Relaxed point defects in Sc3Fe4Ge4 (Immm)

Each is one defect in a periodic cell, named by the atoms that it adds and removes. Nearby atoms may have rearranged, and its site needn't be the most stable one. Unless it was free, the lattice is the bulk crystal's, which may come from another functional.

One Fe vacancy (Fe23Ge24Sc18, net moment 2.4 μB), relaxed in r2SCAN:
65
Lattice="6.0423 -3.3573 -6.4646 -6.0423 3.3573 -6.4646 -0.0007 13.4281 0" pbc="T T T"
Sc -0.008 3.105 -11.298
Sc -0.016 9.937 -11.337
Fe -2.004 7.866 -10.735
Fe -1.961 12.156 -10.579
Fe 2.039 12.169 -10.598
Fe -1.933 5.417 -10.541
Fe 2.042 5.424 -10.548
Ge 0.024 0.124 -10.118
Ge 0.032 6.811 -10.04
Ge -2.031 9.981 -9.391
Ge 1.999 9.998 -9.401
Ge -1.951 3.204 -9.35
Ge 1.903 3.205 -9.338
Fe -0.044 11.373 -8.869
Fe -0.058 4.603 -8.849
Fe -0.001 8.924 -8.674
Sc 1.99 0.2 -8.108
Sc -1.972 6.824 -8.09
Sc 2.022 6.811 -8.084
Sc -1.944 13.642 -8.126
Ge 4.007 -1.317 -6.565
Ge -4.016 5.387 -6.551
Sc -2.04 3.347 -6.458
Sc 2.042 3.352 -6.453
Ge -0.013 5.351 -6.525
Ge 4.027 5.383 -6.536
Sc -6.026 10.061 -6.471
Sc -2.002 10.076 -6.485
Sc 2.002 10.077 -6.492
Ge -4.011 12.11 -6.547
Ge 0.005 12.14 -6.544
Ge 4.058 1.305 -6.403
Ge 0.009 1.351 -6.396
Ge -4.023 8.019 -6.413
Ge 0.006 8.024 -6.418
Ge 4.025 8.027 -6.429
Ge -4.034 14.73 -6.434
Sc 2.023 -0.093 -4.87
Sc -2.043 6.604 -4.855
Sc 1.99 6.581 -4.86
Sc -2.014 13.324 -4.88
Fe -3.966 4.501 -4.316
Fe 0.007 4.514 -4.251
Fe -4 11.227 -4.287
Fe 0.023 11.224 -4.294
Fe 3.983 11.2 -4.324
Fe 0.051 2.081 -4.076
Fe 0.021 8.804 -4.127
Ge -1.988 3.395 -3.551
Ge 2.048 3.404 -3.561
Ge -1.996 10.126 -3.568
Ge 2.023 10.093 -3.564
Ge -0.033 6.635 -2.909
Ge -0.003 13.324 -2.921
Fe -2.049 1.234 -2.38
Fe 2.009 1.224 -2.384
Fe -2.09 7.948 -2.39
Fe 1.988 7.942 -2.368
Fe -2.065 5.532 -2.211
Fe 2 5.527 -2.213
Fe -2.023 12.239 -2.233
Fe 2.043 12.232 -2.245
Sc 0.022 3.468 -1.61
Sc 0.008 10.177 -1.633
Sc 0.001 13.418 -0.044
